Relaxed structures: F-43m AlSb(110) on Pnma GeS(100)

3 cells of AlSb(110) on 5 of GeS(100), with [1-10] along [001]; the film is strained by +1.1% and −2.6% in the plane and +0.9% along its normal. The learned potential PET-MAD placed the film on the substrate, for up to three pairs of terminations. DFT then relaxed up to 6 Å on each side of the interface, with the rest of the substrate held and the rest of the film rigid, and the same atoms of each slab alone.

The interface (33 Al, 50 Ge, 50 S and 33 Sb atoms), relaxed in r2SCAN+rVV10:
166
Lattice="0 4.4093 0 -18.0104 0 0 0 0 64" pbc="T T F"
Ge -15.31 2.646 7.537
Ge -11.707 2.646 7.537
Ge -8.105 2.646 7.537
Ge -4.503 2.646 7.537
Ge -0.901 2.646 7.537
S -17.108 4.247 7.847
S -13.505 4.247 7.847
S -9.903 4.247 7.847
S -6.301 4.247 7.847
S -2.699 4.247 7.847
S -15.305 2.056 9.879
S -11.703 2.056 9.879
S -8.101 2.056 9.879
S -4.499 2.056 9.879
S -0.897 2.056 9.879
Ge -17.107 0.457 10.18
Ge -13.505 0.457 10.18
Ge -9.902 0.457 10.18
Ge -6.3 0.457 10.18
Ge -2.698 0.457 10.18
Ge -15.309 3.83 12.901
Ge -11.707 3.83 12.901
Ge -8.105 3.83 12.901
Ge -4.503 3.83 12.901
Ge -0.901 3.83 12.901
S -17.11 2.235 13.197
S -13.508 2.235 13.197
S -9.906 2.235 13.197
S -6.304 2.235 13.197
S -2.702 2.235 13.197
S -15.309 0.03 15.267
S -11.707 0.03 15.267
S -8.105 0.03 15.267
S -4.503 0.03 15.267
S -0.901 0.03 15.267
Ge -17.11 1.626 15.562
Ge -13.508 1.626 15.562
Ge -9.906 1.626 15.562
Ge -6.304 1.626 15.562
Ge -2.702 1.626 15.562
Ge -15.309 2.784 18.161
Ge -11.707 2.784 18.161
Ge -8.105 2.784 18.161
Ge -4.503 2.784 18.161
Ge -0.901 2.784 18.161
S -17.11 4.379 18.456
S -13.508 4.379 18.456
S -9.906 4.379 18.456
S -6.304 4.379 18.456
S -2.702 4.379 18.456
S -15.309 2.174 20.526
S -11.707 2.174 20.526
S -8.105 2.174 20.526
S -4.503 2.174 20.526
S -0.901 2.174 20.526
Ge -17.11 0.579 20.821
Ge -13.508 0.579 20.821
Ge -9.906 0.579 20.821
Ge -6.304 0.579 20.821
Ge -2.702 0.579 20.821
Ge -15.309 3.83 23.42
Ge -11.707 3.83 23.42
Ge -8.105 3.83 23.42
Ge -4.503 3.83 23.42
Ge -0.901 3.83 23.42
S -17.11 2.235 23.715
S -13.508 2.235 23.715
S -9.906 2.235 23.715
S -6.304 2.235 23.715
S -2.702 2.235 23.715
S -15.309 0.03 25.785
S -11.707 0.03 25.785
S -8.105 0.03 25.785
S -4.503 0.03 25.785
S -0.901 0.03 25.785
Ge -17.11 1.626 26.081
Ge -13.508 1.626 26.081
Ge -9.906 1.626 26.081
Ge -6.304 1.626 26.081
Ge -2.702 1.626 26.081
Ge -11.702 3.157 28.218
Ge -0.941 3.176 28.255
Ge -15.245 2.969 28.676
S -9.907 0.1 28.842
Ge -8.129 2.896 28.845
S -13.44 0.122 28.947
S -17.143 0.16 28.912
S -2.684 0.107 28.998
Ge -4.452 2.979 29.09
S -6.29 0.129 29.269
S -15.287 2.401 31.055
S -8.245 2.345 31.232
Ge -17.012 0.791 31.429
Ge -10.076 0.745 31.57
Ge -6.518 0.678 31.626
S -4.57 2.315 31.717
Ge -13.666 0.697 31.788
Ge -2.366 0.829 32
S -11.88 2.421 32.157
S -0.601 2.521 32.39
Sb -15.573 0.386 34.117
Al -4.736 2.593 34.125
Al -17.128 2.584 34.215
Sb -9.505 0.278 34.271
Al -10.993 2.477 34.293
Sb -3.357 0.388 34.473
Sb -6.467 2.614 36.229
Al -14.105 0.399 36.377
Al -7.963 0.406 36.385
Sb -12.612 2.599 36.39
Sb -0.457 2.585 36.504
Al -1.905 0.377 36.647
Al -5.054 2.582 38.541
Sb -15.502 0.373 38.631
Sb -9.495 0.39 38.583
Al -11.028 2.593 38.567
Sb -3.565 0.377 38.679
Al -16.96 2.578 38.667
Al -14.005 0.385 40.807
Al -8.002 0.385 40.807
Al -1.998 0.385 40.807
Sb -12.509 2.589 40.807
Sb -6.505 2.589 40.807
Sb -0.502 2.589 40.807
Sb -15.51 0.384 43.006
Sb -9.507 0.384 43.006
Sb -3.503 0.384 43.006
Al -17.007 2.589 43.006
Al -11.004 2.589 43.006
Al -5 2.589 43.006
Al -14.005 0.385 45.206
Al -8.002 0.385 45.206
Al -1.998 0.385 45.206
Sb -12.509 2.589 45.206
Sb -6.505 2.589 45.206
Sb -0.502 2.589 45.206
Sb -15.51 0.384 47.406
Sb -9.507 0.384 47.406
Sb -3.503 0.384 47.406
Al -17.007 2.589 47.406
Al -11.004 2.589 47.406
Al -5 2.589 47.406
Al -14.005 0.385 49.606
Al -8.002 0.385 49.606
Al -1.998 0.385 49.606
Sb -12.509 2.589 49.606
Sb -6.505 2.589 49.606
Sb -0.502 2.589 49.606
Sb -15.482 0.394 51.828
Sb -9.478 0.394 51.828
Sb -3.475 0.394 51.828
Al -16.987 2.598 51.779
Al -10.984 2.598 51.779
Al -4.98 2.598 51.779
Sb -12.524 2.605 53.956
Sb -6.52 2.605 53.956
Sb -0.517 2.605 53.956
Al -14.034 0.401 54.102
Al -8.031 0.401 54.102
Al -2.027 0.401 54.102
Al -16.526 2.603 55.663
Al -10.523 2.603 55.663
Al -4.52 2.603 55.663
Sb -15.299 0.398 56.458
Sb -9.295 0.398 56.458
Sb -3.292 0.398 56.458

The strained slab of F-43m AlSb(110) alone (33 Al and 33 Sb atoms), relaxed in r2SCAN+rVV10:
66
Lattice="0 4.4093 0 -18.0104 0 0 0 0 35.84" pbc="T T F"
Sb -15.279 0.374 6.652
Sb -9.276 0.374 6.652
Sb -3.273 0.374 6.652
Al -16.521 2.579 7.445
Al -10.517 2.579 7.445
Al -4.514 2.579 7.445
Al -14.029 0.373 9.025
Al -8.025 0.373 9.025
Al -2.022 0.373 9.025
Sb -12.513 2.578 9.159
Sb -6.51 2.578 9.16
Sb -0.507 2.578 9.16
Sb -15.473 0.37 11.295
Sb -9.47 0.37 11.295
Sb -3.466 0.37 11.295
Al -16.983 2.575 11.347
Al -10.979 2.575 11.347
Al -4.976 2.575 11.347
Al -13.995 0.365 13.52
Al -7.991 0.365 13.52
Al -1.988 0.365 13.52
Sb -12.498 2.569 13.52
Sb -6.494 2.569 13.52
Sb -0.491 2.569 13.52
Sb -15.5 0.364 15.72
Sb -9.496 0.364 15.72
Sb -3.493 0.364 15.72
Al -16.996 2.57 15.72
Al -10.993 2.57 15.72
Al -4.989 2.57 15.72
Al -13.995 0.365 17.92
Al -7.991 0.365 17.92
Al -1.988 0.365 17.92
Sb -12.498 2.569 17.92
Sb -6.494 2.569 17.92
Sb -0.491 2.569 17.92
Sb -15.5 0.364 20.119
Sb -9.496 0.364 20.119
Sb -3.493 0.364 20.119
Al -16.996 2.57 20.119
Al -10.993 2.57 20.119
Al -4.989 2.57 20.119
Al -13.995 0.365 22.319
Al -7.991 0.365 22.319
Al -1.988 0.365 22.319
Sb -12.498 2.569 22.319
Sb -6.494 2.569 22.319
Sb -0.491 2.569 22.319
Sb -15.471 0.374 24.541
Sb -9.468 0.374 24.541
Sb -3.464 0.374 24.541
Al -16.977 2.578 24.492
Al -10.973 2.578 24.492
Al -4.97 2.578 24.492
Sb -12.513 2.585 26.669
Sb -6.51 2.585 26.669
Sb -0.506 2.585 26.669
Al -14.024 0.381 26.816
Al -8.02 0.381 26.816
Al -2.017 0.381 26.816
Al -16.516 2.584 28.376
Al -10.512 2.584 28.376
Al -4.509 2.584 28.376
Sb -15.288 0.379 29.171
Sb -9.284 0.379 29.171
Sb -3.281 0.379 29.171
